Relaxed structures from a DFT study of interstitial F in amorphous In-Ga oxide (In:Ga = 1:5)

They can include metastable forms and reference structures, such as a clean host or a free molecule. Learned potentials proposed many of the starting structures, and made any amorphous part.

A periodic cell (FGa60In12O108, charge -1), relaxed in r2SCAN:
181
Lattice="12.9771 0 0 0 12.9771 0 0 0 12.9771" pbc="T T T"
Ga 7.875 2.044 0.042
O 6.462 3.355 0.004
Ga 11.477 7.213 0.127
Ga 2.696 8.244 0.093
Ga 8.33 9.371 0.13
O 12.392 9.995 0.127
O 4.159 4.368 0.17
O 11.264 5.286 0.156
O 11.971 2.364 0.265
Ga 12.834 4.071 0.408
In 10.872 11.38 0.434
O 1.548 3.151 0.635
Ga 4.999 5.942 0.649
O 2.165 12.728 0.679
O 8.394 5.69 0.758
O 3.291 6.678 0.849
O 10.025 8.038 0.875
O 4.971 12.203 0.865
O 9.424 2.763 0.957
Ga 2.461 4.898 0.952
O 3.98 1.704 1.143
Ga 9.814 4.561 1.139
In 7.473 12.138 1.319
O 7.509 8.161 1.362
O 6.839 1.306 1.544
Ga 5.512 2.675 1.456
O 12.67 7.663 1.539
O 1.988 9.31 1.473
O 9.065 10.562 1.504
O 4.755 9.44 1.629
Ga 10.913 1.692 1.655
Ga 0.081 9.54 1.882
O 11.005 12.85 1.927
Ga 2.463 2.34 1.968
Ga 8.982 7.02 2.028
O 12.879 4.669 2.226
O 5.618 6.394 2.299
Ga 5.984 8.272 2.318
O 0.352 11.407 2.413
Ga 1.816 12.417 2.431
O 3.061 4.02 2.587
Ga 3.279 9.706 2.698
Ga 4.852 12.337 2.695
O 9.858 5.415 2.813
Ga 0.053 6.424 2.804
O 6.162 3.575 2.905
F 8.5 0.036 2.996
O 11.352 10.116 3.007
O 6.401 11.385 3.003
Ga 9.556 9.769 3.138
O 1.884 6.311 3.219
O 3.251 11.493 3.184
O 1.793 1.142 3.254
O 11.579 2.224 3.272
Ga 11.785 11.943 3.434
O 9.111 8.022 3.619
O 5.029 0.836 3.726
In 7.136 1.752 3.705
Ga 5.869 5.174 3.71
O 8.94 2.659 3.918
O 0.769 8.766 3.941
O 6.298 8.55 4.081
In 12.434 3.922 4.155
Ga 2.658 4.869 4.22
O 3.602 8.642 4.167
O 7.398 5.882 4.525
O 12.303 6.057 4.472
Ga 2.1 7.624 4.503
O 8.821 10.642 4.602
Ga 10.342 1.748 4.714
In 9.182 4.681 4.707
Ga 7.203 11.536 4.656
O 1.43 3.574 4.837
O 4.404 5.223 4.809
O 10.855 12.937 4.763
Ga 7.731 7.686 4.86
O 12.884 11.499 5.026
Ga 1.612 1.724 5.072
O 7.288 0.304 5.294
Ga 12.936 9.703 5.277
Ga 5.014 9.101 5.402
Ga 4.893 1.08 5.546
O 5.876 2.617 5.504
O 10.912 3.483 5.517
O 5.936 10.701 5.722
O 2.273 6.326 5.804
O 11.5 8.704 5.95
O 0.102 1.281 6.005
Ga 11.694 6.855 6.025
O 3.075 1.285 6.056
Ga 11.899 12.502 6.279
O 8.385 3.81 6.404
O 8.15 8.48 6.422
O 10.136 5.99 6.46
O 5.491 7.711 6.57
O 3.701 9.977 6.553
In 9.322 10.125 6.599
O 9.824 1.381 6.666
In 4.322 6.045 6.782
Ga 8.16 0.617 6.901
Ga 6.745 3.274 6.941
O 0.901 9.653 6.921
O 5.038 0.042 7.054
Ga 10.034 3.157 7.236
O 11.014 11.041 7.152
Ga 4.842 11.231 7.294
O 8.228 11.848 7.396
O 12.81 6.536 7.458
O 5.707 4.623 7.727
Ga 1.568 6.083 7.692
Ga 2.513 9.293 7.721
Ga 3.344 0.799 7.934
Ga 0.075 1.64 7.861
O 2.983 4.797 7.898
O 7.285 1.814 8.042
O 11.833 3.005 8.145
O 2.717 7.486 8.115
In 6.887 8.367 8.13
In 12.122 9.538 8.081
O 12.399 12.895 8.056
Ga 9.81 6.037 8.297
O 1.787 1.816 8.541
O 5.881 10.315 8.538
O 8.153 6.698 8.578
O 3.264 12.049 8.62
O 4.509 2.008 8.721
O 9.304 4.053 8.725
O 10.771 7.993 8.778
Ga 7.434 11.197 8.915
Ga 4.062 3.764 9.001
O 8.511 9.702 8.956
In 6.789 5.438 9.414
O 5.715 7.272 9.506
O 0.387 8.644 9.536
O 2.963 9.517 9.52
O 11.172 5.572 9.581
Ga 12.271 7.055 9.643
O 1.012 6.142 9.711
Ga 11.869 3.889 9.769
Ga 11.869 12.439 9.784
In 6.288 1.424 9.872
Ga 2.119 7.841 10.038
O 11.701 10.587 10.04
O 5.556 3.955 10.206
Ga 2.924 11.21 10.241
O 7.353 12.495 10.182
O 12.834 1.097 10.315
Ga 1.598 2.155 10.402
In 9.895 9.058 10.43
O 10.33 0.277 10.487
Ga 9.018 3.526 10.478
O 3.007 3.594 10.638
O 0.468 3.661 10.69
O 3.26 6.546 10.88
O 10.715 3.065 10.971
Ga 1.845 5.077 10.999
O 8.214 5.125 10.96
O 1.201 11.215 11.04
O 7.962 2.154 11.068
Ga 4.842 7.486 11.058
Ga 0.067 9.622 11.311
Ga 8.862 12.449 11.251
O 2.302 0.821 11.435
O 11.639 7.913 11.384
O 5.032 1.459 11.584
Ga 11.512 1.473 11.608
O 8.379 8.15 11.635
O 4.08 11.616 11.61
Ga 4.91 3.315 11.806
O 1.455 8.396 11.773
O 9.484 10.709 11.831
O 4.267 8.881 12.129
O 5.991 6.537 12.218
Ga 7.88 6.459 12.174
Ga 1.003 12.663 12.201
O 12.143 12.76 12.374
Ga 3.855 0.329 12.616
O 1.109 5.423 12.693
Ga 5.042 10.506 12.85
O 8.659 0.248 12.898
O 6.885 10.577 12.853

A periodic cell (FGa60In12O108, charge -1), relaxed in HSE06:
181
Lattice="12.9771 0 0 0 12.9771 0 0 0 12.9771" pbc="T T T"
Ga 7.878 2.038 0.045
O 6.463 3.336 0.015
O 4.164 4.374 0.147
Ga 11.469 7.212 0.147
Ga 2.691 8.244 0.097
Ga 8.322 9.366 0.147
O 12.388 10.005 0.122
O 11.259 5.288 0.185
O 11.957 2.382 0.258
Ga 12.829 4.077 0.428
In 10.877 11.386 0.428
O 1.536 3.144 0.641
Ga 4.983 5.949 0.647
O 8.401 5.696 0.745
O 2.154 12.752 0.672
O 3.274 6.668 0.842
Ga 2.465 4.875 0.92
O 10.025 8.033 0.901
O 4.96 12.205 0.862
O 9.423 2.759 0.957
O 3.985 1.712 1.13
Ga 9.803 4.557 1.144
In 7.485 12.133 1.322
O 7.508 8.161 1.381
Ga 5.522 2.655 1.466
O 1.987 9.299 1.488
O 9.072 10.561 1.498
O 6.846 1.297 1.555
Ga 10.921 1.688 1.647
O 12.67 7.668 1.552
O 4.756 9.436 1.64
Ga 0.077 9.547 1.869
O 11.012 12.848 1.923
Ga 2.468 2.335 1.957
Ga 8.976 7.013 2.034
O 12.892 4.684 2.234
O 5.61 6.392 2.295
Ga 5.98 8.268 2.329
O 0.361 11.402 2.424
Ga 1.818 12.418 2.417
O 3.059 4.019 2.563
Ga 3.28 9.707 2.703
Ga 4.856 12.336 2.688
O 9.821 5.402 2.818
Ga 0.07 6.436 2.818
O 6.158 3.563 2.91
F 8.51 0.028 2.989
O 11.352 10.118 2.99
O 6.406 11.392 2.994
Ga 9.562 9.761 3.128
O 1.806 1.141 3.246
O 1.892 6.314 3.243
O 3.254 11.497 3.163
O 11.566 2.243 3.26
Ga 11.787 11.933 3.432
O 9.105 8.023 3.62
O 5.037 0.828 3.725
In 7.138 1.741 3.712
Ga 5.878 5.17 3.697
O 8.927 2.653 3.934
O 0.778 8.747 3.981
In 12.433 3.926 4.148
O 6.29 8.527 4.093
Ga 2.665 4.859 4.195
O 3.604 8.656 4.176
O 7.399 5.88 4.525
O 12.296 6.048 4.466
Ga 2.12 7.622 4.521
O 8.818 10.632 4.593
Ga 7.198 11.524 4.649
Ga 10.343 1.75 4.706
In 9.174 4.669 4.711
O 1.43 3.574 4.811
O 4.408 5.197 4.792
O 10.877 12.947 4.756
Ga 7.736 7.684 4.863
O 12.869 11.477 5.027
Ga 1.623 1.729 5.06
O 7.295 0.287 5.287
Ga 12.949 9.69 5.306
Ga 5.012 9.088 5.418
Ga 4.889 1.085 5.538
O 5.897 2.6 5.508
O 10.913 3.48 5.505
O 5.925 10.695 5.707
O 2.314 6.338 5.822
O 0.126 1.269 5.993
Ga 11.705 6.839 6.029
O 11.519 8.686 5.968
O 3.083 1.309 6.052
Ga 11.897 12.485 6.273
O 8.392 3.814 6.411
O 8.139 8.498 6.421
O 10.143 5.985 6.461
O 9.81 1.383 6.649
O 5.477 7.699 6.59
O 3.701 9.971 6.568
In 9.317 10.133 6.585
In 4.342 6.009 6.753
Ga 8.158 0.607 6.893
Ga 6.757 3.266 6.944
O 5.022 0.036 7.034
O 0.892 9.687 6.958
O 11.013 11.02 7.144
Ga 10.04 3.148 7.224
Ga 4.845 11.228 7.284
O 12.825 6.512 7.443
O 8.237 11.841 7.397
O 5.725 4.617 7.722
Ga 1.583 6.104 7.695
Ga 2.506 9.313 7.741
Ga 0.08 1.639 7.834
Ga 3.353 0.802 7.928
O 3.006 4.822 7.912
O 7.281 1.799 8.038
O 12.362 12.916 8.041
O 11.834 2.993 8.129
O 2.689 7.514 8.143
In 6.893 8.363 8.133
In 12.11 9.527 8.093
Ga 9.804 6.017 8.291
O 1.783 1.8 8.53
O 5.894 10.316 8.516
O 8.146 6.681 8.552
O 3.271 12.061 8.626
O 4.517 2.01 8.723
O 9.324 4.042 8.72
O 10.774 8.003 8.807
Ga 7.44 11.189 8.913
Ga 4.058 3.762 9.011
O 8.502 9.693 8.978
In 6.774 5.452 9.408
O 5.747 7.294 9.538
O 2.946 9.536 9.536
O 11.173 5.573 9.565
O 0.366 8.652 9.562
Ga 11.859 3.886 9.744
O 0.998 6.159 9.723
Ga 12.254 7.063 9.689
Ga 11.856 12.45 9.768
In 6.297 1.416 9.87
Ga 2.105 7.852 10.045
O 11.707 10.606 10.038
O 5.54 3.985 10.209
Ga 2.924 11.227 10.245
O 7.366 12.495 10.17
O 12.839 1.074 10.323
Ga 1.598 2.156 10.383
In 9.893 9.062 10.444
O 10.332 0.278 10.501
Ga 9.016 3.532 10.472
O 2.99 3.599 10.62
O 0.464 3.654 10.644
O 8.201 5.133 10.942
O 3.252 6.565 10.883
O 10.713 3.063 10.953
Ga 1.829 5.073 10.979
O 7.951 2.172 11.065
Ga 4.833 7.492 11.066
O 1.207 11.232 11.051
Ga 0.079 9.648 11.309
Ga 8.863 12.446 11.251
O 2.302 0.836 11.432
O 11.619 7.901 11.405
O 5.034 1.465 11.567
Ga 11.518 1.479 11.602
O 4.082 11.623 11.612
O 8.395 8.151 11.658
Ga 4.935 3.315 11.808
O 1.451 8.412 11.782
O 9.492 10.719 11.832
O 4.265 8.885 12.145
Ga 7.872 6.459 12.167
O 5.986 6.552 12.231
Ga 0.997 12.689 12.19
O 12.143 12.784 12.4
Ga 3.854 0.334 12.607
O 1.106 5.397 12.677
O 8.634 0.246 12.888
Ga 5.041 10.512 12.854
O 6.884 10.577 12.87
